Relaxed crystal structures

Ta2CAs (P63/mmc), relaxed in r2SCAN:
{"group": "P6_3/mmc", "cell": {"a": 3.336, "c": 11.783}, "sites": [["Ta", "4f", "1/3", "2/3", 0.594], ["C", "2a", 0, 0, 0], ["As", "2c", "1/3", "2/3", 0.25]]}

Ta2CTe2 (P-3m1), relaxed in r2SCAN:
{"group": "P-3m1", "cell": {"a": 3.434, "c": 10.019}, "sites": [["Ta", "2d", "1/3", "2/3", 0.1092], ["C", "1a", 0, 0, 0], ["Te", "2d", "1/3", "2/3", 0.6906]]}

Ta2CSb2 (P-3m1), relaxed in r2SCAN:
{"group": "P-3m1", "cell": {"a": 3.249, "c": 10.758}, "sites": [["Ta", "2d", "1/3", "2/3", 0.1062], ["C", "1a", 0, 0, 0], ["Sb", "2d", "1/3", "2/3", 0.6788]]}

Ta2In2C (P-3m1), relaxed in r2SCAN:
{"group": "P-3m1", "cell": {"a": 3.184, "c": 9.873}, "sites": [["Ta", "2d", "1/3", "2/3", 0.1196], ["C", "1a", 0, 0, 0], ["In", "2d", "1/3", "2/3", 0.6369]]}

Ta2In2C (R-3m), relaxed in r2SCAN:
{"group": "R-3m", "cell": {"a": 3.152, "c": 29.873}, "sites": [["Ta", "6c", 0, 0, 0.3741], ["C", "3a", 0, 0, 0], ["In", "6c", 0, 0, 0.1225]]}

Ta2Sn2C (P-3m1), relaxed in PBEsol:
{"group": "P-3m1", "cell": {"a": 3.154, "c": 10.517}, "sites": [["Ta", "2d", "1/3", "2/3", 0.113], ["C", "1a", 0, 0, 0], ["Sn", "2d", "1/3", "2/3", 0.6513]]}

Ta4Hg2C3 (P-3m1), relaxed in r2SCAN:
{"group": "P-3m1", "cell": {"a": 3.146, "c": 14.904}, "sites": [["C", "1a", 0, 0, 0], ["Ta", "2d", "1/3", "2/3", 0.0894], ["C", "2d", "1/3", "2/3", 0.8244], ["Ta", "2c", 0, 0, 0.2534], ["Hg", "2d", "1/3", "2/3", 0.4144]]}

Ta4Nb2Hg2C3 (R-3m), relaxed in r2SCAN:
{"group": "R-3m", "cell": {"a": 3.13, "c": 58.985}, "sites": [["C", "3a", 0, 0, 0], ["Ta", "6c", 0, 0, 0.3544], ["Ta", "6c", 0, 0, 0.7295], ["C", "6c", 0, 0, 0.0834], ["Nb", "6c", 0, 0, 0.4377], ["Hg", "6c", 0, 0, 0.8117]]}

Ta4Nb2Hg3C3 (P-3m1), relaxed in r2SCAN:
{"group": "P-3m1", "cell": {"a": 3.133, "c": 22.489}, "sites": [["C", "1a", 0, 0, 0], ["Ta", "2d", "1/3", "2/3", 0.0551], ["Ta", "2d", "1/3", "2/3", 0.8352], ["C", "2c", 0, 0, 0.2189], ["Nb", "2d", "1/3", "2/3", 0.2736], ["Hg", "2d", "1/3", "2/3", 0.6196], ["Hg", "1b", 0, 0, 0.5]]}

Ta6Nb2Hg3C4 (P-3m1), relaxed in r2SCAN:
{"group": "P-3m1", "cell": {"a": 3.126, "c": 27.479}, "sites": [["Ta", "2d", "1/3", "2/3", 0.9555], ["C", "2c", 0, 0, 0.0897], ["Ta", "2d", "1/3", "2/3", 0.135], ["Ta", "2d", "1/3", "2/3", 0.7755], ["C", "2c", 0, 0, 0.2689], ["Nb", "2d", "1/3", "2/3", 0.3139], ["Hg", "2d", "1/3", "2/3", 0.5986], ["Hg", "1b", 0, 0, 0.5]]}

Ta8Nb2Hg4C5 (R-3m), relaxed in r2SCAN:
{"group": "R-3m", "cell": {"a": 3.127, "c": 107.065}, "sites": [["C", "3a", 0, 0, 0], ["Ta", "6c", 0, 0, 0.6783], ["Ta", "6c", 0, 0, 0.3677], ["C", "6c", 0, 0, 0.046], ["Ta", "6c", 0, 0, 0.7243], ["Ta", "6c", 0, 0, 0.414], ["C", "6c", 0, 0, 0.092], ["Nb", "6c", 0, 0, 0.7702], ["Hg", "6c", 0, 0, 0.4593], ["Hg", "6c", 0, 0, 0.4862]]}

Ta8Nb2Hg4C5 (P-3m1), relaxed in r2SCAN:
{"group": "P-3m1", "cell": {"a": 3.123, "c": 35.756}, "sites": [["C", "1a", 0, 0, 0], ["Ta", "2d", "1/3", "2/3", 0.0349], ["Ta", "2d", "1/3", "2/3", 0.8969], ["C", "2c", 0, 0, 0.138], ["Ta", "2d", "1/3", "2/3", 0.1728], ["Ta", "2d", "1/3", "2/3", 0.7586], ["C", "2c", 0, 0, 0.2759], ["Nb", "2d", "1/3", "2/3", 0.3106], ["Hg", "2c", 0, 0, 0.3778], ["Hg", "2c", 0, 0, 0.4587]]}
